Relaxed structures from a DFT study of C on Si's site next to interstitial H in Si (Fd-3m)

They can include metastable forms and reference structures, such as a clean host or a free molecule. Learned potentials proposed many of the starting structures, and made any amorphous part.

A periodic cell (CHSi255, charge +1), relaxed in r2SCAN:
257
Lattice="-10.8885 10.8885 10.8885 10.8885 -10.8885 10.8885 10.8885 10.8885 -10.8885" pbc="T T T"
Si 10.888 10.885 -10.885
Si 9.524 9.525 -9.525
Si 8.165 10.886 -8.162
Si 14.966 6.808 -6.809
Si 6.804 9.527 -6.8
Si 12.239 9.525 -6.807
Si 9.524 12.25 -6.802
Si 6.8 14.97 -6.796
Si 8.162 8.163 -5.44
Si 13.603 8.166 -5.448
Si 5.455 10.89 -5.43
Si 10.885 10.887 -5.442
Si 6.799 6.798 -4.087
Si 12.24 6.809 -4.084
Si 4.084 9.529 -4.081
Si 9.525 9.528 -4.078
Si 6.823 12.249 -4.06
Si 4.081 14.976 -4.081
Si 8.161 5.443 -2.723
Si 13.594 5.428 -2.738
Si 5.444 8.164 -2.724
Si 10.883 8.169 -2.714
Si 2.723 10.892 -2.721
Si 8.196 10.89 -2.686
Si 5.447 13.614 -2.718
Si 4.081 1.36 -1.361
Si 14.966 1.357 -1.358
Si 20.413 1.357 -1.354
Si 1.364 4.085 -1.354
Si 6.799 4.079 -1.368
Si 12.24 4.082 -1.357
Si 17.7 4.066 -1.368
Si 4.083 6.801 -1.365
Si 9.52 6.807 -1.359
Si 15.007 6.766 -1.4
Si 1.364 9.532 -1.358
Si 6.805 9.527 -1.359
Si 4.083 12.254 -1.36
Si 13.58 8.113 -0.053
Si 5.443 0.001 0.001
Si 2.724 2.721 0.004
Si 8.162 2.726 -0.003
Si 13.603 2.718 0
Si 19.053 2.714 0.007
Si 0.007 5.445 0.007
Si 5.444 5.442 -0.002
Si 16.336 5.417 -0.004
Si 10.883 5.452 0.003
Si 2.723 8.164 -0.002
Si 8.162 8.168 0.002
Si 0.003 10.895 0
Si 5.442 10.889 0
Si 2.719 13.624 -0.011
Si 2.72 19.055 0.001
Si 4.083 -1.362 1.361
Si 9.524 -1.359 1.359
Si 14.971 -1.362 1.361
Si 1.362 1.359 1.362
Si 6.804 1.366 1.361
Si 12.239 1.359 1.359
Si 17.69 1.357 1.366
Si -1.354 4.075 1.358
Si 4.084 4.085 1.363
Si 9.525 4.088 1.362
Si 14.968 4.072 1.364
Si 1.364 6.808 1.366
Si 6.805 6.806 1.361
Si 12.246 6.806 1.381
Si -1.351 9.53 1.364
Si 4.082 9.527 1.361
Si 9.523 9.529 1.363
Si 6.804 12.248 1.363
Si 1.362 12.259 1.359
Si 4.08 14.974 1.36
Si 1.355 17.694 1.361
Si 10.888 -2.719 2.719
Si 16.332 -2.722 2.724
Si 2.722 -0.001 2.724
Si 8.165 0.004 2.72
Si 13.611 0.002 2.721
Si 0.003 2.718 2.728
Si 5.455 2.736 2.724
Si 10.885 2.724 2.721
Si 16.332 2.718 2.729
Si -2.707 5.428 2.738
Si 2.723 5.445 2.726
Si 13.61 5.437 2.722
Si 8.196 5.48 2.724
Si 0.003 8.166 2.729
Si 5.442 8.166 2.724
Si 10.961 8.267 2.724
Si -2.716 10.888 2.722
Si 2.719 10.887 2.722
Si 8.166 10.894 2.728
Si -0.003 13.613 2.722
Si 5.44 13.61 2.719
Si 2.717 16.333 2.72
Si -0.015 19.043 2.724
Si 9.524 -4.076 4.079
Si 14.969 -4.084 4.082
Si 6.802 -1.356 4.079
Si 12.25 -1.361 4.082
Si 4.085 1.37 4.081
Si 9.524 1.364 4.084
Si 14.973 1.359 4.093
Si 1.359 4.086 4.087
Si 6.823 4.106 4.083
Si 12.246 4.083 4.086
Si -1.361 6.809 4.092
Si 4.083 6.806 4.088
Si 14.951 6.806 4.086
Si 9.58 6.861 4.074
Si -4.085 9.547 4.086
Si 1.362 9.525 4.093
Si 6.805 9.528 4.082
Si 4.082 12.248 4.082
Si -1.362 12.252 4.086
Si 9.503 12.269 4.103
Si 1.357 14.974 4.084
Si 6.797 14.974 4.079
Si -1.385 17.675 4.083
Si 8.165 -2.715 5.437
Si 13.613 -2.719 5.444
Si 5.444 0.007 5.44
Si 10.891 0.006 5.441
Si 2.722 2.725 5.447
Si 8.168 2.733 5.444
Si 13.61 2.724 5.447
Si 5.447 5.448 5.449
Si -5.448 5.452 5.449
Si 10.895 5.463 5.437
Si -2.731 8.169 5.449
Si 8.175 8.174 5.439
Si -0.003 10.887 5.447
Si 5.44 10.885 5.444
Si -2.742 13.603 5.437
Si 2.715 13.607 5.441
Si -0.012 16.329 5.444
Si 5.436 16.333 5.437
Si 10.874 -5.424 5.458
Si -2.72 2.722 5.456
Si -0.001 5.441 5.456
Si 2.719 8.154 5.458
Si 8.145 13.624 5.458
Si 9.521 -6.8 6.811
Si 6.811 -4.09 6.788
Si 12.253 -4.076 6.808
Si 4.079 -1.358 6.795
Si 9.534 -1.365 6.798
Si 1.357 1.364 6.805
Si 6.8 1.37 6.804
Si 12.248 1.364 6.808
Si -1.358 4.079 6.819
Si 4.081 4.084 6.811
Si 9.531 4.097 6.801
Si -4.086 6.807 6.812
Si 1.361 6.787 6.829
Si 6.811 6.81 6.802
Si 12.258 6.861 6.752
Si -6.808 9.529 6.809
Si -1.367 9.528 6.807
Si 4.08 9.525 6.808
Si 9.54 9.532 6.792
Si -4.14 12.24 6.752
Si 6.797 12.245 6.808
Si 1.357 12.25 6.808
Si -1.376 14.967 6.801
Si 4.086 14.964 6.798
Si 5.448 -2.726 8.14
Si 13.608 5.48 8.136
Si -2.759 10.89 8.136
Si 10.874 -8.153 8.187
Si 13.608 -5.451 8.16
Si 8.161 -5.44 8.171
Si 10.895 -2.715 8.167
Si 2.722 -0.001 8.16
Si 8.182 0.016 8.15
Si 0.006 2.715 8.185
Si 5.44 2.727 8.174
Si 10.888 2.733 8.164
Si -2.722 5.443 8.171
Si 2.72 5.414 8.202
Si 8.167 5.448 8.165
Si -5.447 8.168 8.17
Si -0.005 8.163 8.17
Si 5.445 8.166 8.165
Si 10.893 8.174 8.157
Si 2.717 10.886 8.167
Si 8.172 10.89 8.16
Si -5.453 13.605 8.157
Si -0.012 13.61 8.164
Si 5.436 13.603 8.167
Si 9.544 -4.09 9.521
Si 6.843 -1.397 9.489
Si 1.357 -1.342 9.529
Si 4.063 1.364 9.529
Si 9.528 1.37 9.532
Si -4.077 4.079 9.533
Si 6.802 4.089 9.53
Si 12.249 4.106 9.509
Si -6.806 6.806 9.527
Si -1.358 6.798 9.533
Si 4.082 6.805 9.529
Si 9.53 6.81 9.521
Si -9.527 9.528 9.527
Si -4.085 9.527 9.527
Si 1.355 9.527 9.528
Si 6.809 9.526 9.523
Si -1.385 12.249 9.509
Si -1.308 1.352 9.583
Si 1.369 4.029 9.583
Si 5.497 0.029 10.835
Si 8.192 -2.726 10.885
Si -2.713 2.716 10.897
Si 8.158 2.726 10.892
Si -5.443 5.442 10.888
Si 0.005 5.434 10.897
Si 5.441 5.448 10.891
Si 10.883 5.448 10.885
Si -2.721 8.164 10.888
Si 2.72 8.167 10.889
Si 8.167 8.166 10.887
Si -0.015 10.89 10.877
Si 5.445 10.887 10.887
Si 0.073 0.002 10.99
Si 2.719 2.648 10.99
Si 4.39 -1.669 11.942
Si 6.843 -4.122 12.214
Si -4.08 6.801 12.249
Si 6.803 6.805 12.25
Si 6.803 1.364 12.269
Si -1.348 4.069 12.255
Si 4.081 4.086 12.251
Si 9.521 4.084 12.251
Si 1.361 6.805 12.251
Si 1.461 1.26 12.502
H 3.152 -0.431 13.18
Si 5.497 -2.776 13.64
Si 5.342 2.648 13.613
Si 0.002 2.719 13.647
Si -2.716 5.437 13.612
Si 2.715 5.444 13.617
Si 8.13 5.414 13.613
Si -5.443 8.164 13.609
C 2.506 0.215 13.826
Si 1.461 -1.109 14.871
Si 3.83 1.26 14.871
Si 6.749 4.029 14.963
Si 1.341 4.106 14.991
Si 2.719 -2.621 16.26
Si 0.002 0.036 16.33
Si 5.342 0.002 16.26
Si 2.685 2.719 16.33
Si 5.436 5.434 16.327
Si 1.341 1.38 17.717
Si 4.077 4.07 17.68
Si 2.715 0.006 19.055

A periodic cell (CHSi255, net moment 1 μB), relaxed in r2SCAN:
257
Lattice="-10.8885 10.8885 10.8885 10.8885 -10.8885 10.8885 10.8885 10.8885 -10.8885" pbc="T T T"
Si 10.888 10.885 -10.884
Si 9.524 9.525 -9.525
Si 8.165 10.888 -8.162
Si 14.965 6.808 -6.806
Si 6.805 9.527 -6.8
Si 12.241 9.523 -6.804
Si 10.878 5.442 -5.443
Si 8.164 8.163 -5.44
Si 13.604 8.167 -5.442
Si 5.456 10.891 -5.43
Si 10.887 10.887 -5.439
Si 6.801 6.798 -4.087
Si 12.244 6.804 -4.081
Si 4.085 9.53 -4.08
Si 9.529 9.524 -4.076
Si 6.826 12.248 -4.059
Si 4.086 14.979 -4.086
Si 13.607 5.416 -2.75
Si 10.878 2.723 -2.724
Si 8.164 5.444 -2.722
Si 5.445 8.165 -2.723
Si 10.891 8.172 -2.71
Si 2.722 10.893 -2.721
Si 8.2 10.889 -2.685
Si 5.447 13.615 -2.72
Si 4.081 1.361 -1.361
Si 14.965 1.36 -1.358
Si 20.41 1.358 -1.352
Si 1.363 4.089 -1.352
Si 6.801 4.08 -1.368
Si 12.244 4.085 -1.362
Si 17.694 4.075 -1.362
Si 4.083 6.803 -1.363
Si 9.525 6.807 -1.359
Si 14.982 6.764 -1.402
Si 1.361 9.533 -1.358
Si 6.808 9.528 -1.358
Si 4.083 12.254 -1.361
Si 13.611 8.108 -0.058
Si 5.444 0.001 0
Si 16.334 0.001 -0.002
Si 2.725 2.722 0.004
Si 8.164 2.726 -0.003
Si 13.604 2.724 0.001
Si 19.053 2.717 0.007
Si 0.004 5.446 0.007
Si 5.445 5.443 -0.001
Si 16.336 5.433 -0.003
Si 10.891 5.456 0.006
Si 2.721 8.164 -0.002
Si 8.167 8.169 0.003
Si -0.002 10.894 0.001
Si 5.444 10.89 0
Si 2.718 13.624 -0.012
Si 9.524 -1.358 1.359
Si 1.369 1.353 1.363
Si 6.805 1.366 1.361
Si 12.241 1.362 1.357
Si 17.69 1.36 1.367
Si -1.343 4.064 1.362
Si 4.085 4.086 1.364
Si 9.53 4.09 1.358
Si 14.97 4.082 1.362
Si 1.361 6.808 1.367
Si 6.808 6.808 1.361
Si 12.254 6.824 1.37
Si -1.361 9.528 1.362
Si 4.083 9.525 1.359
Si 9.527 9.531 1.365
Si 6.805 12.25 1.363
Si 1.36 12.257 1.357
Si 4.08 14.974 1.359
Si 1.356 17.694 1.361
Si 5.446 -2.724 2.723
Si 10.888 -2.718 2.719
Si 16.332 -2.722 2.724
Si 2.727 -0.005 2.726
Si 8.165 0.004 2.722
Si 13.615 0.003 2.717
Si 0.012 2.71 2.727
Si 5.456 2.736 2.725
Si 10.887 2.728 2.721
Si 16.332 2.724 2.728
Si -2.694 5.416 2.725
Si 2.722 5.445 2.727
Si 8.2 5.481 2.723
Si 13.612 5.451 2.72
Si -0.002 8.167 2.728
Si 5.444 8.166 2.724
Si 10.969 8.274 2.727
Si 2.718 10.883 2.717
Si 8.167 10.895 2.729
Si -0.006 13.611 2.721
Si 5.44 13.61 2.719
Si 2.717 16.333 2.722
Si -0.015 19.043 2.725
Si 9.521 -4.074 4.081
Si 14.969 -4.084 4.083
Si 6.802 -1.355 4.083
Si 12.257 -1.359 4.075
Si -1.362 1.361 4.089
Si 4.087 1.369 4.084
Si 9.527 1.366 4.083
Si 14.976 1.362 4.091
Si -4.083 4.085 4.089
Si 1.361 4.083 4.089
Si 6.826 4.107 4.082
Si 12.251 4.09 4.081
Si -1.364 6.804 4.089
Si 4.083 6.805 4.088
Si 9.585 6.865 4.073
Si 1.36 9.523 4.091
Si 6.805 9.529 4.083
Si -1.368 12.247 4.081
Si 4.081 12.241 4.075
Si 9.499 12.273 4.107
Si 1.355 14.972 4.083
Si 6.795 14.977 4.081
Si -1.386 17.672 4.082
Si 8.164 -2.716 5.44
Si 13.613 -2.718 5.444
Si 5.443 0.006 5.446
Si 10.9 0.005 5.432
Si 2.723 2.723 5.45
Si 8.168 2.732 5.445
Si 13.611 2.728 5.445
Si 5.447 5.446 5.449
Si 10.896 5.464 5.436
Si -2.735 8.172 5.441
Si 8.176 8.173 5.439
Si -0.006 10.887 5.445
Si 5.44 10.885 5.444
Si -2.742 13.602 5.436
Si 2.717 13.598 5.432
Si 5.437 16.334 5.44
Si 10.872 -5.42 5.46
Si -2.72 2.723 5.454
Si -0.001 5.442 5.454
Si 2.719 8.154 5.458
Si 8.142 13.626 5.46
Si 12.26 6.865 6.747
Si -4.144 12.239 6.747
Si 9.518 -6.797 6.814
Si 6.806 -4.084 6.797
Si 12.252 -4.074 6.811
Si 4.082 -1.36 6.805
Si 9.546 -1.361 6.786
Si 1.363 1.359 6.812
Si 6.806 1.366 6.808
Si 12.249 1.366 6.806
Si -1.356 4.077 6.82
Si 4.086 4.08 6.813
Si 9.533 4.097 6.8
Si -4.086 6.807 6.807
Si 1.362 6.784 6.83
Si 6.812 6.809 6.802
Si -1.369 9.524 6.803
Si 4.08 9.525 6.808
Si 9.534 9.533 6.798
Si 1.355 12.249 6.806
Si 6.795 12.247 6.811
Si -1.376 14.966 6.8
Si 4.082 14.952 6.786
Si 8.194 0.003 8.138
Si 13.609 5.481 8.132
Si -2.76 10.889 8.132
Si 10.872 -8.151 8.191
Si 8.16 -5.439 8.172
Si 13.609 -5.448 8.163
Si 5.447 -2.726 8.155
Si 10.893 -2.716 8.168
Si 2.724 -0.002 8.174
Si 0.008 2.714 8.186
Si 5.438 2.719 8.179
Si 10.887 2.732 8.164
Si -2.722 5.444 8.169
Si 2.721 5.41 8.203
Si 8.166 5.446 8.166
Si -5.448 8.169 8.166
Si -0.005 8.163 8.169
Si 5.445 8.165 8.166
Si 10.893 8.173 8.156
Si 2.717 10.888 8.167
Si 8.169 10.889 8.163
Si -5.451 13.605 8.156
Si 5.437 13.606 8.168
Si 9.535 -4.084 9.527
Si 1.366 -1.353 9.546
Si 6.846 -1.372 9.486
Si 4.074 1.356 9.546
Si 9.525 1.366 9.527
Si -4.077 4.08 9.532
Si 6.803 4.085 9.53
Si 12.251 4.107 9.506
Si -6.806 6.808 9.524
Si -1.358 6.798 9.532
Si 4.082 6.802 9.53
Si 9.53 6.809 9.521
Si -9.528 9.529 9.527
Si -4.086 9.528 9.524
Si 1.356 9.527 9.528
Si 6.807 9.527 9.525
Si -1.386 12.248 9.506
Si -1.303 1.35 9.588
Si 1.371 4.025 9.588
Si 5.502 -0.001 10.83
Si 8.177 -2.726 10.885
Si -2.712 2.717 10.895
Si 8.154 2.719 10.894
Si -5.444 5.443 10.887
Si 0.005 5.434 10.895
Si 5.441 5.443 10.892
Si 10.884 5.446 10.885
Si -8.168 8.166 10.889
Si -2.722 8.165 10.887
Si 2.72 8.166 10.889
Si 8.167 8.165 10.888
Si -0.014 10.891 10.877
Si 0.081 0.005 10.997
Si 2.717 2.641 10.996
Si 4.334 -1.612 11.998
Si 6.846 -4.125 12.239
Si 9.52 4.08 12.247
Si -4.081 6.803 12.249
Si 6.802 6.802 12.25
Si -6.803 9.525 12.25
Si 4.085 9.527 12.247
Si 6.786 1.356 12.258
Si -1.354 4.076 12.256
Si 4.079 4.083 12.254
Si 1.36 6.805 12.251
Si 1.45 1.272 12.522
H 3.116 -0.394 13.216
Si 5.502 -2.781 13.61
Si 8.159 -0.002 13.609
Si 5.336 2.641 13.616
Si -0.009 2.73 13.65
Si -2.719 5.441 13.612
Si 2.715 5.443 13.618
Si 8.129 5.41 13.612
C 2.468 0.253 13.864
Si 1.45 -1.089 14.883
Si 3.811 1.272 14.883
Si 4.074 -4.064 14.966
Si 6.786 -1.353 14.966
Si 6.745 4.025 14.961
Si 1.337 4.111 14.995
Si 5.438 -5.432 16.33
Si 2.717 -2.614 16.252
Si -0.009 0.039 16.341
Si 5.336 0.005 16.252
Si 2.683 2.73 16.341
Si 5.437 5.434 16.328
Si 4.079 -1.357 17.694
Si 1.337 1.384 17.722
Si 4.077 4.076 17.687
Si 2.715 0.007 19.054

A periodic cell (CHSi255, charge -1), relaxed in r2SCAN:
257
Lattice="-10.8885 10.8885 10.8885 10.8885 -10.8885 10.8885 10.8885 10.8885 -10.8885" pbc="T T T"
Si 10.888 10.885 -10.884
Si 9.523 9.525 -9.524
Si 8.165 10.889 -8.161
Si 14.963 6.81 -6.803
Si 6.805 9.526 -6.799
Si 12.242 9.521 -6.802
Si 10.879 5.442 -5.442
Si 16.324 5.448 -5.446
Si 8.166 8.163 -5.438
Si 13.605 8.168 -5.437
Si 5.457 10.892 -5.429
Si 6.801 6.797 -4.087
Si 12.245 6.801 -4.079
Si 4.085 9.531 -4.079
Si 9.534 9.521 -4.072
Si 6.829 12.247 -4.058
Si 4.089 14.982 -4.09
Si 13.613 5.411 -2.755
Si 10.879 2.724 -2.724
Si 16.324 2.72 -2.718
Si 2.72 5.446 -2.72
Si 8.166 5.445 -2.721
Si 5.447 8.166 -2.722
Si 10.9 8.174 -2.704
Si 2.721 10.894 -2.721
Si 8.205 10.89 -2.683
Si 5.447 13.617 -2.722
Si 4.08 1.362 -1.363
Si 14.963 1.363 -1.356
Si 6.801 4.079 -1.369
Si 12.245 4.087 -1.365
Si 17.689 4.08 -1.357
Si 4.083 6.806 -1.36
Si 9.53 6.808 -1.358
Si 14.97 6.766 -1.4
Si 1.359 9.535 -1.356
Si 6.811 9.527 -1.357
Si 4.084 12.255 -1.362
Si 20.406 1.36 -1.348
Si 1.361 4.092 -1.348
Si 5.444 0.002 -0.001
Si 16.332 0.002 0
Si 2.724 2.722 0.004
Si 8.166 2.728 -0.003
Si 13.605 2.729 0.002
Si 19.051 2.72 0.008
Si 0.002 5.448 0.008
Si 5.447 5.444 0
Si 10.9 5.462 0.008
Si 13.653 8.121 -0.045
Si 2.72 8.166 0
Si 8.172 8.171 0.005
Si 5.445 10.89 0
Si 2.718 13.625 -0.013
Si 2.72 19.055 -0.001
Si 9.523 -1.358 1.359
Si 1.372 1.349 1.365
Si 6.805 1.367 1.36
Si 12.242 1.364 1.355
Si 17.688 1.363 1.369
Si -1.337 4.058 1.365
Si 4.085 4.086 1.365
Si 9.534 4.094 1.355
Si 14.97 4.091 1.363
Si 1.359 6.81 1.369
Si 6.811 6.809 1.361
Si 12.265 6.842 1.358
Si 4.083 9.524 1.358
Si 9.532 9.534 1.368
Si 1.358 12.257 1.355
Si 6.806 12.25 1.364
Si 4.079 14.975 1.359
Si 1.355 17.693 1.36
Si 5.444 -2.723 2.724
Si 10.888 -2.718 2.719
Si 16.332 -2.723 2.724
Si 2.729 -0.008 2.727
Si 8.165 0.005 2.723
Si 13.617 0.005 2.715
Si 0.016 2.705 2.726
Si 5.457 2.737 2.726
Si 10.889 2.73 2.721
Si 16.33 2.729 2.728
Si -2.689 5.411 2.719
Si 2.721 5.445 2.728
Si 8.205 5.483 2.724
Si 13.613 5.466 2.719
Si -0.007 8.168 2.728
Si 5.445 8.166 2.724
Si 10.98 8.282 2.729
Si 2.717 10.881 2.715
Si 8.168 10.897 2.731
Si -0.009 13.609 2.721
Si 5.439 13.611 2.719
Si 2.716 16.334 2.723
Si -0.015 19.042 2.726
Si 9.518 -4.071 4.082
Si 14.968 -4.085 4.084
Si 6.8 -1.354 4.085
Si 12.261 -1.358 4.072
Si -1.36 1.36 4.09
Si 4.088 1.368 4.086
Si 9.529 1.368 4.082
Si 14.977 1.364 4.091
Si -4.08 4.087 4.087
Si 1.362 4.081 4.09
Si 6.829 4.108 4.081
Si 12.256 4.096 4.077
Si -1.366 6.801 4.087
Si 4.084 6.804 4.089
Si 9.592 6.872 4.069
Si 1.358 9.521 4.091
Si 6.806 9.53 4.084
Si -1.375 12.243 4.077
Si 4.079 12.238 4.072
Si 9.495 12.278 4.112
Si 1.353 14.969 4.082
Si 6.792 14.981 4.082
Si -1.387 17.669 4.081
Si 8.162 -2.714 5.442
Si 13.613 -2.718 5.445
Si 10.905 0.004 5.427
Si 8.168 2.731 5.447
Si 13.611 2.73 5.443
Si 10.898 5.466 5.434
Si -2.741 8.174 5.432
Si 8.178 8.173 5.439
Si -0.009 10.887 5.443
Si 5.44 10.885 5.445
Si -2.744 13.601 5.434
Si 2.718 13.593 5.427
Si 10.87 -5.416 5.463
Si 0.001 -0.001 5.453
Si 5.442 0.005 5.451
Si -2.72 2.724 5.453
Si 2.723 2.721 5.453
Si -0.003 5.442 5.453
Si 5.447 5.444 5.451
Si 2.718 8.153 5.459
Si 8.137 13.629 5.463
Si 12.263 6.872 6.74
Si -4.15 12.235 6.74
Si 9.515 -6.794 6.817
Si 14.962 -6.806 6.805
Si 6.801 -4.079 6.802
Si 12.25 -4.071 6.815
Si 4.081 -1.36 6.813
Si 9.552 -1.358 6.781
Si 1.367 1.354 6.819
Si 6.809 1.365 6.81
Si 12.25 1.368 6.803
Si -1.355 4.076 6.821
Si 4.089 4.076 6.816
Si 9.534 4.099 6.798
Si -4.086 6.808 6.803
Si 1.362 6.781 6.831
Si 6.813 6.809 6.802
Si -1.372 9.521 6.798
Si 4.079 9.525 6.809
Si 9.528 9.537 6.805
Si 1.353 12.248 6.803
Si 6.792 12.248 6.815
Si 4.079 14.947 6.781
Si -1.377 14.964 6.798
Si 8.199 -0.003 8.133
Si 13.609 5.483 8.128
Si -2.762 10.89 8.128
Si 10.87 -8.148 8.195
Si 8.158 -5.436 8.175
Si 5.447 -2.725 8.166
Si 10.89 -2.714 8.17
Si 2.725 -0.003 8.188
Si 0.009 2.712 8.188
Si 5.436 2.71 8.185
Si 10.886 2.731 8.164
Si -2.723 5.445 8.166
Si 2.72 5.405 8.206
Si 8.165 5.444 8.167
Si -5.45 8.171 8.16
Si -0.007 8.163 8.167
Si 5.444 8.163 8.167
Si 10.893 8.173 8.154
Si 2.716 10.889 8.168
Si 8.164 10.89 8.169
Si -5.451 13.605 8.154
Si 9.53 -4.079 9.532
Si 6.844 -1.36 9.488
Si 9.523 1.365 9.524
Si -4.076 4.079 9.531
Si 6.802 4.08 9.53
Si 12.251 4.108 9.503
Si -6.806 6.809 9.521
Si -1.358 6.797 9.531
Si 4.082 6.799 9.531
Si 9.531 6.809 9.519
Si -4.087 9.527 9.521
Si 1.355 9.526 9.527
Si 6.804 9.527 9.529
Si -1.387 12.247 9.503
Si 1.377 -1.365 9.564
Si -1.296 1.347 9.594
Si 4.086 1.344 9.564
Si 1.375 4.018 9.594
Si 5.489 -0.043 10.844
Si 5.447 -5.445 10.886
Si 8.167 -2.725 10.886
Si 10.881 0.005 10.891
Si -2.71 2.717 10.895
Si 8.148 2.71 10.897
Si -5.444 5.444 10.886
Si 0.005 5.432 10.895
Si 5.439 5.438 10.894
Si 10.882 5.444 10.885
Si -2.723 8.166 10.886
Si 2.72 8.165 10.889
Si 8.166 8.163 10.888
Si -0.015 10.892 10.876
Si 0.092 0.006 11.005
Si 2.715 2.63 11.005
Si 4.253 -1.531 12.079
Si 6.768 1.344 12.246
Si 9.516 4.076 12.244
Si -4.085 6.806 12.249
Si 6.801 6.799 12.25
Si -6.803 9.524 12.25
Si 4.086 9.527 12.247
Si 6.844 -4.122 12.251
Si 9.519 -1.36 12.251
Si -1.361 4.082 12.259
Si 4.076 4.078 12.256
Si 1.36 6.803 12.252
Si 1.437 1.285 12.543
H 3.08 -0.359 13.252
Si 5.489 -2.767 13.567
Si 8.144 -0.003 13.608
Si 5.328 2.63 13.617
Si -2.725 5.446 13.612
Si 2.713 5.442 13.62
Si 8.127 5.405 13.612
Si -0.019 2.74 13.654
C 2.422 0.299 13.91
Si 1.437 -1.068 14.896
Si 3.789 1.285 14.896
Si 4.086 -4.047 14.955
Si 6.768 -1.365 14.955
Si 6.738 4.018 14.958
Si 1.332 4.115 15.001
Si 2.715 -2.606 16.241
Si 5.328 0.006 16.241
Si 5.436 -5.426 16.321
Si 5.437 5.432 16.328
Si -0.019 0.043 16.351
Si 2.679 2.74 16.351
Si 4.076 -1.355 17.689
Si 1.332 1.39 17.726
Si 2.713 0.009 19.052
Si 1.36 -1.358 20.414
